Relaxed structures from a DFT study of Si at the coincidence interface of Rh(111) with N-terminated TiN(111)

They can include metastable forms and reference structures, such as a clean host or a free molecule. Learned potentials proposed many of the starting structures, and made any amorphous part.

A periodic cell (N52Rh95SiTi39), relaxed in r2SCAN with the first 42 atoms held:
187
Lattice="10.7495 0 0 -5.3747 9.3093 0 -5.3747 3.1031 21.6533" pbc="T T T"
Ti 5.374 3.112 17.783
Ti -2.484 3.81 17.783
Ti 0.38 4.551 17.793
Ti 3.301 5.223 17.793
Ti -4.519 5.936 17.786
Ti -1.626 6.723 17.834
Ti 1.259 7.416 17.793
Ti -6.606 8.067 17.834
Ti -0.823 9.596 17.786
Ti -8.7 10.267 17.783
Ti -5.842 10.967 17.786
Ti -2.952 11.709 17.834
Ti -3.728 8.833 17.927
N 0.761 2.892 18.72
N 3.7 3.566 18.724
N -1.254 5.034 18.724
N 1.647 5.73 18.673
N -6.202 6.382 18.72
N -0.368 7.916 18.72
N 2.494 8.59 18.724
N -3.282 7.118 18.843
N -5.437 9.304 18.843
N -2.466 10.077 18.843
N -4.146 4.289 18.853
N 0.416 10.743 18.853
N -7.455 11.467 18.853
Rh -2.357 3.338 20.601
Rh 0.396 3.372 20.629
Rh 3.08 3.438 20.626
Rh -5.03 3.458 20.601
Rh -1.055 5.634 20.626
Rh -6.436 5.826 20.629
Rh -3.788 5.757 20.551
Rh -2.447 7.959 20.623
Rh 0.23 7.992 20.629
Rh -7.835 8.117 20.626
Rh -5.126 8.16 20.623
Rh -1.035 10.319 20.551
Rh -9.172 10.393 20.601
Rh -6.362 10.422 20.551
Rh -3.612 10.38 20.623
Rh 1.647 5.73 20.652
Rh 2.97 1.827 1.137
Rh 0.288 1.859 1.137
Rh 1.608 4.162 1.134
Rh -2.398 6.533 1.136
Rh 0.306 6.547 1.133
Rh 3.022 6.481 1.133
Rh 5.677 6.489 1.136
Rh -1.029 8.842 1.138
Rh 4.362 8.829 1.137
Rh 5.679 1.845 1.165
Rh 8.369 1.855 1.165
Rh 4.316 4.142 1.156
Rh -1.064 4.211 1.156
Rh 7.014 4.179 1.165
Rh -3.73 8.834 1.166
Rh 1.685 8.837 1.156
Rh -1.041 1.071 3.33
Rh 1.643 1.072 3.334
Rh 4.327 1.078 3.33
Rh 7.02 1.071 3.344
Rh -2.381 3.408 3.344
Rh 0.306 3.403 3.331
Rh 2.982 3.402 3.344
Rh 5.671 3.406 3.344
Rh -3.725 5.735 3.33
Rh -1.04 5.739 3.344
Rh 1.645 5.732 3.332
Rh 4.333 5.735 3.33
Rh -5.067 8.058 3.334
Rh -2.389 8.063 3.335
Rh 0.299 8.055 3.331
Rh 2.994 8.053 3.344
Rh -1.046 2.613 5.528
Rh 1.638 2.619 5.53
Rh 4.336 2.623 5.537
Rh 7.019 2.627 5.539
Rh 0.293 4.949 5.527
Rh -2.393 4.953 5.537
Rh 2.997 4.951 5.527
Rh 5.69 4.959 5.528
Rh -1.046 7.292 5.53
Rh 1.645 7.292 5.527
Rh 4.342 7.281 5.53
Rh 0.291 9.62 5.528
Rh 2.99 9.617 5.538
Rh -3.726 7.301 5.563
Rh -5.059 9.596 5.562
Rh -2.405 9.604 5.564
Rh 0.333 1.793 7.728
Rh 8.363 1.808 7.732
Rh 2.985 1.861 7.725
Rh 5.636 1.876 7.731
Rh -1.016 4.148 7.712
Rh -3.691 4.204 7.732
Rh 1.651 4.18 7.708
Rh 4.347 4.222 7.712
Rh -2.377 6.507 7.725
Rh 0.297 6.504 7.708
Rh 2.986 6.514 7.708
Rh -5.036 6.566 7.729
Rh -1.109 8.836 7.728
Rh 1.603 8.828 7.713
Rh 4.329 8.829 7.725
Si -3.731 8.837 7.816
Rh -2.329 3.302 9.887
Rh 0.383 3.339 9.888
Rh 3.06 3.476 9.891
Rh 5.735 3.507 9.886
Rh -1.014 5.635 9.893
Rh 1.646 5.732 9.86
Rh 4.348 5.835 9.889
Rh -2.433 8.011 9.884
Rh 0.204 8.02 9.89
Rh -5.095 8.127 9.885
Rh 2.89 8.084 9.892
Rh -3.663 10.372 9.886
Rh 1.526 10.39 9.889
Rh -3.664 5.704 9.974
Rh -6.475 10.346 9.97
Rh -1.051 10.455 9.968
N -2.019 2.157 11.677
N -4.176 4.343 11.676
N -3.318 7.174 11.663
N -5.371 9.309 11.664
N -2.495 10.019 11.664
N 0.386 10.693 11.678
N 0.797 2.871 11.795
N 3.664 3.545 11.799
N -1.255 5.077 11.8
N 1.646 5.731 11.845
N 4.547 6.426 11.796
N -0.405 7.897 11.796
N 2.531 8.571 11.8
Ti 7.022 2.628 12.595
Ti 4.114 1.865 12.73
Ti -0.85 3.394 12.687
Ti 2.032 4.043 12.724
Ti 4.919 4.738 12.687
Ti -2.935 5.525 12.732
Ti -0.008 6.241 12.725
Ti 2.914 6.91 12.725
Ti -4.97 7.653 12.729
Ti -2.086 8.35 12.73
Ti 0.869 9.063 12.687
Ti -6.99 9.802 12.731
Ti -4.132 10.499 12.729
N 5.375 3.101 14.021
N -2.496 3.817 14.02
N 2.061 10.276 14.021
N 2.47 2.377 14.065
N 0.402 4.536 14.085
N 3.303 5.25 14.085
N -4.55 5.979 14.054
N -1.67 6.694 14.065
N 1.235 7.405 14.085
N -6.609 8.121 14.066
N -3.728 8.833 14.058
N -0.844 9.549 14.054
N -5.789 10.973 14.055
Ti -4.146 4.282 15.231
Ti 0.423 10.748 15.231
Ti -7.462 11.472 15.231
Ti 0.799 2.848 15.263
Ti 3.719 3.554 15.257
Ti -1.273 5.024 15.258
Ti 1.647 5.73 15.26
Ti -6.183 6.436 15.262
Ti -3.311 7.179 15.287
Ti -0.425 7.907 15.262
Ti 2.495 8.613 15.257
Ti -5.37 9.299 15.286
Ti -2.504 10.023 15.287
N 2.058 4.055 16.434
N -0.011 6.212 16.434
N 2.892 6.926 16.434
N -3.728 2.627 16.459
N -0.847 3.34 16.452
N 4.963 4.767 16.452
N -2.907 5.484 16.465
N -4.961 7.644 16.498
N -2.082 8.36 16.498
N 0.823 9.084 16.452
N -7.041 9.797 16.464
N -4.143 10.495 16.498
N -1.239 11.22 16.465

A periodic cell (N52Rh95SiTi39), relaxed in r2SCAN with the first 42 atoms held:
187
Lattice="10.7495 0 0 -5.3747 9.3093 0 -5.3747 3.1031 21.6533" pbc="T T T"
Ti 5.374 3.112 17.783
Ti -2.484 3.81 17.783
Ti 0.38 4.551 17.793
Ti 3.301 5.223 17.793
Ti -4.519 5.936 17.786
Ti -1.626 6.723 17.834
Ti 1.259 7.416 17.793
Ti -6.606 8.067 17.834
Ti -0.823 9.596 17.786
Ti -8.7 10.267 17.783
Ti -5.842 10.967 17.786
Ti -2.952 11.709 17.834
Ti -3.728 8.833 17.927
N 0.761 2.892 18.72
N 3.7 3.566 18.724
N -1.254 5.034 18.724
N 1.647 5.73 18.673
N -6.202 6.382 18.72
N -0.368 7.916 18.72
N 2.494 8.59 18.724
N -3.282 7.118 18.843
N -5.437 9.304 18.843
N -2.466 10.077 18.843
N -4.146 4.289 18.853
N 0.416 10.743 18.853
N -7.455 11.467 18.853
Rh -2.357 3.338 20.601
Rh 0.396 3.372 20.629
Rh 3.08 3.438 20.626
Rh -5.03 3.458 20.601
Rh -1.055 5.634 20.626
Rh -6.436 5.826 20.629
Rh -3.788 5.757 20.551
Rh -2.447 7.959 20.623
Rh 0.23 7.992 20.629
Rh -7.835 8.117 20.626
Rh -5.126 8.16 20.623
Rh -1.035 10.319 20.551
Rh -9.172 10.393 20.601
Rh -6.362 10.422 20.551
Rh -3.612 10.38 20.623
Rh 1.647 5.73 20.652
Rh 0.295 1.843 1.133
Rh 2.984 1.809 1.13
Rh 1.618 4.142 1.128
Rh 4.328 4.118 1.148
Rh -2.389 6.515 1.13
Rh 0.315 6.528 1.127
Rh 3.03 6.459 1.128
Rh 5.687 6.469 1.13
Rh -1.018 8.825 1.129
Rh 1.692 8.818 1.145
Rh 4.37 8.812 1.128
Rh 5.692 1.825 1.157
Rh 8.373 1.84 1.153
Rh -1.057 4.192 1.15
Rh 7.023 4.155 1.151
Rh -3.721 8.817 1.151
Rh -1.026 1.038 3.319
Rh 1.655 1.046 3.314
Rh 4.344 1.048 3.323
Rh 7.034 1.034 3.332
Rh -2.36 3.373 3.336
Rh 0.321 3.374 3.322
Rh 2.996 3.374 3.331
Rh 5.694 3.367 3.333
Rh -3.702 5.702 3.317
Rh -1.02 5.704 3.333
Rh 1.66 5.696 3.322
Rh 4.347 5.695 3.312
Rh -5.055 8.024 3.312
Rh -2.366 8.029 3.312
Rh 0.317 8.017 3.315
Rh 3.005 8.012 3.321
Rh -1.021 2.568 5.523
Rh 1.665 2.578 5.52
Rh 4.36 2.583 5.529
Rh 7.045 2.57 5.526
Rh -2.363 4.901 5.527
Rh 0.321 4.905 5.517
Rh 3.015 4.908 5.516
Rh 5.71 4.884 5.475
Rh -3.695 7.239 5.497
Rh -1.024 7.243 5.524
Rh 1.66 7.241 5.516
Rh 4.357 7.227 5.493
Rh -5.056 9.563 5.504
Rh -2.349 9.581 5.488
Rh 0.312 9.568 5.516
Rh 2.988 9.568 5.489
Rh 5.729 6.424 7.627
Rh -3.691 8.783 7.646
Rh 4.329 8.755 7.649
Rh 8.409 1.72 7.73
Rh 0.343 1.766 7.723
Rh 3.029 1.824 7.706
Rh 5.678 1.806 7.731
Rh -0.997 4.075 7.718
Rh 1.682 4.125 7.707
Rh 7.095 4.086 7.702
Rh 4.386 4.17 7.702
Rh -2.353 6.423 7.72
Rh 0.315 6.442 7.709
Rh 3.007 6.449 7.699
Rh -1.072 8.778 7.726
Rh 1.617 8.766 7.694
Si -5.022 7.964 9.473
Rh -2.237 3.127 9.924
Rh 0.416 3.264 9.884
Rh 3.108 3.429 9.88
Rh 5.779 3.378 9.864
Rh -3.639 5.508 9.918
Rh -1.019 5.568 9.883
Rh 1.68 5.673 9.862
Rh 4.461 5.944 9.899
Rh -2.616 7.878 9.945
Rh 0.187 7.962 9.888
Rh 2.859 8.033 9.888
Rh -3.558 10.336 9.903
Rh 1.587 10.295 9.868
Rh -6.151 9.998 10.008
Rh -0.991 10.402 9.965
N -2.06 2.211 11.743
N -4.175 4.381 11.66
N -2.515 10.059 11.688
N 0.374 10.727 11.68
N 0.782 2.9 11.813
N 3.661 3.582 11.797
N -1.264 5.097 11.807
N 1.646 5.755 11.841
N 4.569 6.487 11.827
N -3.335 7.229 11.768
N -0.415 7.913 11.796
N 2.514 8.603 11.786
N -5.408 9.327 11.8
Ti 6.994 2.674 12.605
Ti 4.099 1.897 12.725
Ti -0.865 3.424 12.706
Ti 2.032 4.073 12.724
Ti 4.913 4.785 12.681
Ti -2.941 5.563 12.727
Ti -0.01 6.259 12.727
Ti 2.91 6.944 12.72
Ti -2.081 8.38 12.739
Ti 0.855 9.091 12.686
Ti -7.026 9.857 12.736
Ti -4.155 10.539 12.736
Ti -4.975 7.695 12.825
N 5.366 3.127 14.023
N -2.506 3.847 14.041
N 2.045 10.297 14.034
N 2.464 2.401 14.074
N 0.396 4.559 14.09
N 3.299 5.271 14.083
N -4.554 5.99 14.074
N -1.671 6.717 14.077
N 1.23 7.426 14.083
N -6.628 8.141 14.094
N -3.73 8.868 14.089
N -0.846 9.576 14.061
N -5.804 11.004 14.082
Ti -2.1 2.185 15.246
Ti -4.153 4.306 15.236
Ti 0.412 10.767 15.239
Ti 0.796 2.875 15.27
Ti 3.717 3.572 15.261
Ti -1.277 5.046 15.266
Ti 1.644 5.748 15.258
Ti -6.193 6.446 15.279
Ti -3.311 7.196 15.307
Ti -0.425 7.925 15.265
Ti 2.488 8.627 15.26
Ti -5.383 9.322 15.312
Ti -2.51 10.041 15.293
N 2.053 4.068 16.436
N -0.013 6.225 16.436
N 2.886 6.936 16.439
N -3.734 2.638 16.465
N -0.85 3.354 16.456
N 4.958 4.777 16.458
N -2.907 5.495 16.472
N -4.964 7.657 16.508
N -2.084 8.373 16.504
N 0.815 9.098 16.456
N -7.048 9.81 16.472
N -4.146 10.51 16.504
N -1.242 11.234 16.469

A periodic cell (N52Rh95SiTi39), relaxed in r2SCAN with the first 42 atoms held:
187
Lattice="10.7495 0 0 -5.3747 9.3093 0 -5.3747 3.1031 21.6533" pbc="T T T"
Ti 5.374 3.112 17.783
Ti -2.484 3.81 17.783
Ti 0.38 4.551 17.793
Ti 3.301 5.223 17.793
Ti -4.519 5.936 17.786
Ti -1.626 6.723 17.834
Ti 1.259 7.416 17.793
Ti -6.606 8.067 17.834
Ti -0.823 9.596 17.786
Ti -8.7 10.267 17.783
Ti -5.842 10.967 17.786
Ti -2.952 11.709 17.834
Ti -3.728 8.833 17.927
N 0.761 2.892 18.72
N 3.7 3.566 18.724
N -1.254 5.034 18.724
N 1.647 5.73 18.673
N -6.202 6.382 18.72
N -0.368 7.916 18.72
N 2.494 8.59 18.724
N -3.282 7.118 18.843
N -5.437 9.304 18.843
N -2.466 10.077 18.843
N -4.146 4.289 18.853
N 0.416 10.743 18.853
N -7.455 11.467 18.853
Rh -2.357 3.338 20.601
Rh 0.396 3.372 20.629
Rh 3.08 3.438 20.626
Rh -5.03 3.458 20.601
Rh -1.055 5.634 20.626
Rh -6.436 5.826 20.629
Rh -3.788 5.757 20.551
Rh -2.447 7.959 20.623
Rh 0.23 7.992 20.629
Rh -7.835 8.117 20.626
Rh -5.126 8.16 20.623
Rh -1.035 10.319 20.551
Rh -9.172 10.393 20.601
Rh -6.362 10.422 20.551
Rh -3.612 10.38 20.623
Rh 1.647 5.73 20.652
Rh 2.973 1.828 1.136
Rh 0.288 1.857 1.144
Rh 1.609 4.164 1.135
Rh -2.401 6.533 1.136
Rh 0.305 6.548 1.131
Rh 3.021 6.482 1.134
Rh 5.676 6.489 1.139
Rh -1.029 8.844 1.144
Rh 4.361 8.829 1.138
Rh 5.681 1.848 1.159
Rh 8.364 1.857 1.165
Rh 4.316 4.142 1.156
Rh -1.067 4.213 1.159
Rh 7.01 4.176 1.16
Rh -3.73 8.833 1.159
Rh 1.684 8.839 1.155
Rh -1.043 1.071 3.335
Rh 1.641 1.077 3.324
Rh 4.326 1.077 3.339
Rh 7.018 1.073 3.342
Rh -2.384 3.408 3.345
Rh 0.303 3.406 3.328
Rh 2.979 3.403 3.343
Rh 5.67 3.406 3.347
Rh -3.723 5.739 3.339
Rh -1.04 5.737 3.333
Rh 1.641 5.734 3.333
Rh 4.328 5.737 3.331
Rh -5.069 8.061 3.332
Rh -2.382 8.064 3.334
Rh 0.297 8.059 3.333
Rh 2.989 8.055 3.344
Rh -1.05 2.621 5.53
Rh 1.638 2.619 5.531
Rh 4.333 2.63 5.535
Rh 7.017 2.627 5.539
Rh -2.388 4.958 5.538
Rh 0.291 4.951 5.519
Rh 2.99 4.954 5.528
Rh 5.687 4.956 5.531
Rh -3.725 7.288 5.539
Rh 1.643 7.29 5.521
Rh 4.339 7.289 5.537
Rh -5.07 9.612 5.538
Rh 2.983 9.619 5.541
Rh -1.042 7.302 5.554
Rh -2.369 9.603 5.562
Rh 0.281 9.612 5.553
Rh 0.313 1.827 7.726
Rh 8.345 1.811 7.736
Rh 2.987 1.863 7.718
Rh 5.63 1.87 7.738
Rh -3.696 4.205 7.736
Rh -1.024 4.154 7.709
Rh 1.649 4.191 7.706
Rh 4.345 4.224 7.714
Rh -5.051 6.543 7.732
Rh -2.356 6.524 7.727
Rh 0.292 6.503 7.7
Rh 2.979 6.522 7.709
Rh -3.693 8.841 7.71
Rh 1.57 8.838 7.713
Rh 4.317 8.831 7.728
Si -1.053 8.852 7.786
Rh 0.189 8.033 9.85
Rh -2.348 3.308 9.891
Rh 0.371 3.352 9.886
Rh 3.06 3.474 9.886
Rh 5.727 3.519 9.903
Rh -1.025 5.643 9.889
Rh 1.646 5.737 9.863
Rh 4.342 5.835 9.889
Rh -2.443 8.018 9.892
Rh -5.109 8.132 9.92
Rh 2.884 8.094 9.884
Rh -3.682 10.387 9.922
Rh -1.093 10.427 9.897
Rh 1.49 10.395 9.923
Rh -3.678 5.727 9.972
Rh -6.486 10.356 9.954
N -2.016 2.154 11.677
N -4.172 4.335 11.687
N -3.313 7.167 11.677
N -5.374 9.299 11.671
N -2.498 10.026 11.664
N 0.399 10.697 11.7
N 0.8 2.869 11.79
N 3.664 3.539 11.796
N -1.256 5.077 11.798
N 1.645 5.73 11.843
N 4.544 6.423 11.798
N -0.411 7.902 11.779
N 2.532 8.573 11.797
Ti 7.03 2.627 12.6
Ti 4.122 1.856 12.722
Ti -0.846 3.393 12.684
Ti 2.034 4.043 12.724
Ti 4.918 4.732 12.684
Ti -2.938 5.523 12.737
Ti -0.012 6.243 12.712
Ti 2.91 6.911 12.724
Ti -4.972 7.646 12.736
Ti -2.085 8.347 12.732
Ti 0.868 9.059 12.682
Ti -6.986 9.802 12.733
Ti -4.131 10.501 12.736
N 5.374 3.099 14.024
N -2.494 3.814 14.023
N 2.064 10.271 14.026
N 2.47 2.375 14.066
N 0.402 4.536 14.082
N 3.303 5.247 14.083
N -4.549 5.974 14.059
N -1.668 6.695 14.065
N 1.234 7.405 14.081
N -6.61 8.118 14.068
N -3.728 8.832 14.059
N -0.843 9.549 14.053
N -5.79 10.973 14.055
Ti -4.146 4.281 15.233
Ti 0.424 10.747 15.232
Ti -7.459 11.471 15.235
Ti 0.798 2.846 15.261
Ti 3.718 3.553 15.257
Ti -1.271 5.024 15.258
Ti 1.646 5.727 15.258
Ti -6.184 6.435 15.261
Ti -3.31 7.179 15.291
Ti -0.423 7.905 15.259
Ti 2.497 8.613 15.259
Ti -5.368 9.296 15.289
Ti -2.503 10.024 15.287
N 2.058 4.054 16.433
N -0.01 6.211 16.433
N 2.892 6.923 16.433
N -3.728 2.627 16.46
N -0.846 3.34 16.453
N 4.962 4.766 16.452
N -2.906 5.483 16.465
N -4.96 7.644 16.5
N -2.081 8.359 16.497
N 0.824 9.083 16.452
N -7.04 9.796 16.465
N -4.142 10.494 16.498
N -1.238 11.219 16.465

A periodic cell (N52Rh96SiTi39), relaxed in r2SCAN with the first 42 atoms held:
188
Lattice="10.7495 0 0 -5.3747 9.3093 0 -5.3747 3.1031 21.6533" pbc="T T T"
Ti 5.374 3.112 17.783
Ti -2.484 3.81 17.783
Ti 0.38 4.551 17.793
Ti 3.301 5.223 17.793
Ti -4.519 5.936 17.786
Ti -1.626 6.723 17.834
Ti 1.259 7.416 17.793
Ti -6.606 8.067 17.834
Ti -0.823 9.596 17.786
Ti -8.7 10.267 17.783
Ti -5.842 10.967 17.786
Ti -2.952 11.709 17.834
Ti -3.728 8.833 17.927
N 0.761 2.892 18.72
N 3.7 3.566 18.724
N -1.254 5.034 18.724
N 1.647 5.73 18.673
N -6.202 6.382 18.72
N -0.368 7.916 18.72
N 2.494 8.59 18.724
N -3.282 7.118 18.843
N -5.437 9.304 18.843
N -2.466 10.077 18.843
N -4.146 4.289 18.853
N 0.416 10.743 18.853
N -7.455 11.467 18.853
Rh -2.357 3.338 20.601
Rh 0.396 3.372 20.629
Rh 3.08 3.438 20.626
Rh -5.03 3.458 20.601
Rh -1.055 5.634 20.626
Rh -6.436 5.826 20.629
Rh -3.788 5.757 20.551
Rh -2.447 7.959 20.623
Rh 0.23 7.992 20.629
Rh -7.835 8.117 20.626
Rh -5.126 8.16 20.623
Rh -1.035 10.319 20.551
Rh -9.172 10.393 20.601
Rh -6.362 10.422 20.551
Rh -3.612 10.38 20.623
Rh 1.647 5.73 20.652
Rh 0.31 1.845 1.119
Rh 2.991 1.806 1.117
Rh 5.705 1.83 1.14
Rh 8.389 1.845 1.143
Rh 1.625 4.14 1.114
Rh 4.337 4.123 1.132
Rh -1.044 4.199 1.137
Rh 7.034 4.163 1.145
Rh -2.38 6.517 1.127
Rh 0.323 6.531 1.115
Rh 3.042 6.462 1.115
Rh 5.698 6.473 1.127
Rh -3.711 8.816 1.147
Rh -1.008 8.825 1.123
Rh 1.706 8.824 1.138
Rh 4.384 8.814 1.122
Rh -0.996 1.039 3.3
Rh 1.681 1.041 3.306
Rh 4.359 1.046 3.297
Rh 7.063 1.044 3.306
Rh -2.342 3.386 3.315
Rh 0.335 3.371 3.308
Rh 3.008 3.379 3.292
Rh 5.708 3.383 3.305
Rh -3.689 5.71 3.32
Rh -1.007 5.711 3.323
Rh 1.678 5.687 3.282
Rh 4.367 5.7 3.303
Rh -5.032 8.024 3.311
Rh -2.351 8.03 3.311
Rh 0.333 8.021 3.291
Rh 3.034 8.011 3.298
Rh 4.329 2.595 5.428
Rh 1.669 7.186 5.413
Rh -0.988 2.583 5.489
Rh 1.685 2.584 5.495
Rh 7.09 2.6 5.461
Rh -2.333 4.923 5.516
Rh 0.345 4.901 5.489
Rh 3.039 4.906 5.488
Rh 5.734 4.916 5.499
Rh -3.671 7.244 5.52
Rh 4.389 7.234 5.498
Rh -0.986 7.255 5.521
Rh -5.01 9.566 5.5
Rh -2.324 9.575 5.52
Rh 0.355 9.581 5.463
Rh 3.059 9.581 5.454
Rh 5.701 2.035 7.522
Rh 1.851 8.633 7.49
Rh 8.409 1.74 7.687
Rh 0.381 1.785 7.681
Rh 3.052 1.839 7.706
Rh -0.955 4.089 7.679
Rh 1.712 4.127 7.685
Rh -3.603 4.17 7.715
Rh 4.388 4.194 7.69
Rh 0.362 6.426 7.691
Rh 3.062 6.407 7.675
Rh -4.979 6.471 7.71
Rh -2.298 6.457 7.719
Rh -6.314 8.754 7.665
Rh -3.645 8.791 7.685
Rh -0.999 8.789 7.701
Si 0.835 9.832 8.989
Rh -2.207 3.222 9.838
Rh 2.996 7.983 9.815
Rh -6.269 10.255 9.836
Rh 0.45 3.291 9.875
Rh 3.13 3.423 9.882
Rh 5.86 3.359 9.868
Rh -0.988 5.545 9.877
Rh 1.701 5.662 9.863
Rh 4.412 5.751 9.896
Rh -2.398 7.93 9.918
Rh -5.026 8.025 9.899
Rh -3.598 10.318 9.886
Rh -3.626 5.604 9.965
Rh 0.233 7.87 10.012
Rh -1.028 10.45 10.135
Rh 1.989 10.309 10.827
N -4.197 4.347 11.693
N -3.339 7.191 11.668
N -5.426 9.323 11.669
N -2.547 10.039 11.714
N -2.098 2.278 11.772
N 0.755 2.897 11.813
N 3.63 3.567 11.823
N -1.275 5.098 11.815
N 1.63 5.758 11.848
N 4.522 6.448 11.787
N 2.497 8.566 11.767
N -0.441 7.912 11.864
N 0.27 10.765 11.861
Ti -0.888 3.423 12.723
Ti 2.001 4.075 12.727
Ti 4.883 4.776 12.695
Ti -2.964 5.543 12.743
Ti 2.89 6.95 12.742
Ti -4.994 7.669 12.746
Ti -4.181 10.528 12.732
Ti 4.039 1.902 12.803
Ti 6.948 2.712 12.757
Ti -0.028 6.241 12.756
Ti -2.132 8.357 12.762
Ti 0.796 9.072 12.807
Ti -6.988 9.829 12.761
N 2.431 2.398 14.096
N 5.332 3.139 14.081
N -2.524 3.855 14.07
N 0.377 4.553 14.096
N 3.278 5.276 14.087
N -4.574 5.997 14.061
N -1.696 6.707 14.087
N 1.214 7.42 14.108
N -6.631 8.143 14.07
N -3.756 8.849 14.07
N -0.877 9.557 14.105
N 2.04 10.294 14.066
N -5.815 10.989 14.077
Ti 0.78 2.867 15.272
Ti 3.696 3.577 15.277
Ti -4.169 4.319 15.263
Ti -1.293 5.04 15.278
Ti 1.635 5.75 15.27
Ti -6.204 6.455 15.27
Ti -3.334 7.191 15.297
Ti -0.454 7.909 15.288
Ti 2.476 8.633 15.276
Ti -5.385 9.308 15.293
Ti -2.531 10.031 15.309
Ti 0.4 10.765 15.282
Ti -7.483 11.48 15.265
N 2.039 4.069 16.443
N -0.023 6.221 16.446
N 2.883 6.935 16.443
N -3.741 2.64 16.479
N -0.858 3.351 16.466
N 4.946 4.783 16.464
N -2.919 5.497 16.479
N -4.973 7.655 16.505
N -2.099 8.368 16.511
N 0.81 9.092 16.468
N -7.05 9.806 16.477
N -4.157 10.503 16.506
N -1.26 11.231 16.482
